Relaxed crystal structures

Ni47PdCu16 (I4/mmm), relaxed in r2SCAN:
{"group": "I4/mmm", "cell": {"a": 9.912, "c": 14.027}, "sites": [["Ni", "2a", 0, 0, 0], ["Ni", "4c", 0, 0.5, 0], ["Ni", "4d", 0, 0.5, 0.25], ["Ni", "4e", 0, 0, 0.2501], ["Ni", "8f", 0.25, 0.25, 0.25], ["Ni", "8h", 0.2498, 0.2498, 0], ["Ni", "16m", 0.1248, 0.1248, 0.125], ["Ni", "16m", 0.1278, 0.1278, 0.3725], ["Ni", "32o", 0.1245, 0.3749, 0.1252], ["Pd", "2b", 0, 0, 0.5], ["Cu", "8i", 0.25, 0, 0], ["Cu", "8j", 0.246, 0.5, 0], ["Cu", "16n", 0, 0.2504, 0.2496]]}

Ni47Cu16In (I4/mmm), relaxed in r2SCAN:
{"group": "I4/mmm", "cell": {"a": 9.942, "c": 14.023}, "sites": [["Ni", "2a", 0, 0, 0], ["Ni", "4c", 0, 0.5, 0], ["Ni", "4d", 0, 0.5, 0.25], ["Ni", "4e", 0, 0, 0.2506], ["Ni", "8f", 0.25, 0.25, 0.25], ["Ni", "8h", 0.2496, 0.2496, 0], ["Ni", "16m", 0.1248, 0.1248, 0.1251], ["Ni", "16m", 0.1293, 0.1293, 0.3711], ["Ni", "32o", 0.1238, 0.3748, 0.1254], ["Cu", "8i", 0.2498, 0, 0], ["Cu", "8j", 0.2427, 0.5, 0], ["Cu", "16n", 0, 0.2507, 0.2496], ["In", "2b", 0, 0, 0.5]]}

DyNi47Cu16 (I4/mmm), relaxed in r2SCAN:
{"group": "I4/mmm", "cell": {"a": 9.979, "c": 14.016}, "sites": [["Dy", "2a", 0, 0, 0], ["Ni", "2b", 0, 0, 0.5], ["Ni", "4c", 0, 0.5, 0], ["Ni", "4d", 0, 0.5, 0.25], ["Ni", "4e", 0, 0, 0.2478], ["Ni", "8f", 0.25, 0.25, 0.25], ["Ni", "8h", 0.2494, 0.2494, 0], ["Ni", "16m", 0.1246, 0.1246, 0.3749], ["Ni", "16m", 0.1308, 0.1308, 0.1298], ["Ni", "32o", 0.1233, 0.3745, 0.3744], ["Cu", "8i", 0.2614, 0, 0], ["Cu", "8j", 0.2503, 0.5, 0], ["Cu", "16n", 0, 0.2508, 0.2504]]}

NaNi47Cu16 (I4/mmm), relaxed in r2SCAN:
{"group": "I4/mmm", "cell": {"a": 9.929, "c": 14.022}, "sites": [["Na", "2a", 0, 0, 0], ["Ni", "2b", 0, 0, 0.5], ["Ni", "4c", 0, 0.5, 0], ["Ni", "4d", 0, 0.5, 0.25], ["Ni", "4e", 0, 0, 0.2485], ["Ni", "8f", 0.25, 0.25, 0.25], ["Ni", "8h", 0.249, 0.249, 0], ["Ni", "16m", 0.1247, 0.1247, 0.3752], ["Ni", "16m", 0.1292, 0.1292, 0.1292], ["Ni", "32o", 0.1243, 0.3751, 0.3749], ["Cu", "8i", 0.2546, 0, 0], ["Cu", "8j", 0.25, 0.5, 0], ["Cu", "16n", 0, 0.2507, 0.2508]]}

CaNi47Cu16 (I4/mmm), relaxed in r2SCAN:
{"group": "I4/mmm", "cell": {"a": 9.967, "c": 14.028}, "sites": [["Ca", "2a", 0, 0, 0], ["Ni", "2b", 0, 0, 0.5], ["Ni", "4c", 0, 0.5, 0], ["Ni", "4d", 0, 0.5, 0.25], ["Ni", "4e", 0, 0, 0.2477], ["Ni", "8f", 0.25, 0.25, 0.25], ["Ni", "8h", 0.2491, 0.2491, 0], ["Ni", "16m", 0.1246, 0.1246, 0.3751], ["Ni", "16m", 0.1311, 0.1311, 0.1304], ["Ni", "32o", 0.1236, 0.3748, 0.3746], ["Cu", "8i", 0.2599, 0, 0], ["Cu", "8j", 0.2502, 0.5, 0], ["Cu", "16n", 0, 0.2509, 0.2507]]}

YNi47Cu16 (I4/mmm), relaxed in r2SCAN:
{"group": "I4/mmm", "cell": {"a": 9.979, "c": 14.025}, "sites": [["Y", "2a", 0, 0, 0], ["Ni", "2b", 0, 0, 0.5], ["Ni", "4c", 0, 0.5, 0], ["Ni", "4d", 0, 0.5, 0.25], ["Ni", "4e", 0, 0, 0.2478], ["Ni", "8f", 0.25, 0.25, 0.25], ["Ni", "8h", 0.2494, 0.2494, 0], ["Ni", "16m", 0.1246, 0.1246, 0.3749], ["Ni", "16m", 0.1311, 0.1311, 0.1301], ["Ni", "32o", 0.1233, 0.3745, 0.3744], ["Cu", "8i", 0.2619, 0, 0], ["Cu", "8j", 0.2503, 0.5, 0], ["Cu", "16n", 0, 0.2509, 0.2505]]}

Ni47PtCu16 (I4/mmm), relaxed in r2SCAN:
{"group": "I4/mmm", "cell": {"a": 9.92, "c": 14.034}, "sites": [["Ni", "2a", 0, 0, 0], ["Ni", "4c", 0, 0.5, 0], ["Ni", "4d", 0, 0.5, 0.25], ["Ni", "4e", 0, 0, 0.2496], ["Ni", "8f", 0.25, 0.25, 0.25], ["Ni", "8h", 0.2493, 0.2493, 0], ["Ni", "16m", 0.1248, 0.1248, 0.125], ["Ni", "16m", 0.1278, 0.1278, 0.3727], ["Ni", "32o", 0.1243, 0.3747, 0.1253], ["Pt", "2b", 0, 0, 0.5], ["Cu", "8i", 0.25, 0, 0], ["Cu", "8j", 0.2451, 0.5, 0], ["Cu", "16n", 0, 0.2504, 0.2497]]}

Ni47Cu16Sn (I4/mmm), relaxed in r2SCAN:
{"group": "I4/mmm", "cell": {"a": 9.945, "c": 14.019}, "sites": [["Ni", "2a", 0, 0, 0], ["Ni", "4c", 0, 0.5, 0], ["Ni", "4d", 0, 0.5, 0.25], ["Ni", "4e", 0, 0, 0.2504], ["Ni", "8f", 0.25, 0.25, 0.25], ["Ni", "8h", 0.249, 0.249, 0], ["Ni", "16m", 0.1248, 0.1248, 0.1253], ["Ni", "16m", 0.1291, 0.1291, 0.3718], ["Ni", "32o", 0.1235, 0.3746, 0.1256], ["Cu", "8i", 0.2497, 0, 0], ["Cu", "8j", 0.242, 0.5, 0], ["Cu", "16n", 0, 0.2506, 0.2499], ["Sn", "2b", 0, 0, 0.5]]}

MgNi47Cu16 (I4/mmm), relaxed in r2SCAN:
{"group": "I4/mmm", "cell": {"a": 9.916, "c": 14.008}, "sites": [["Mg", "2a", 0, 0, 0], ["Ni", "2b", 0, 0, 0.5], ["Ni", "4c", 0, 0.5, 0], ["Ni", "4d", 0, 0.5, 0.25], ["Ni", "4e", 0, 0, 0.2488], ["Ni", "8f", 0.25, 0.25, 0.25], ["Ni", "8h", 0.2494, 0.2494, 0], ["Ni", "16m", 0.1249, 0.1249, 0.3751], ["Ni", "16m", 0.1278, 0.1278, 0.1279], ["Ni", "32o", 0.1243, 0.375, 0.3749], ["Cu", "8i", 0.2534, 0, 0], ["Cu", "8j", 0.2501, 0.5, 0], ["Cu", "16n", 0, 0.2505, 0.2504]]}
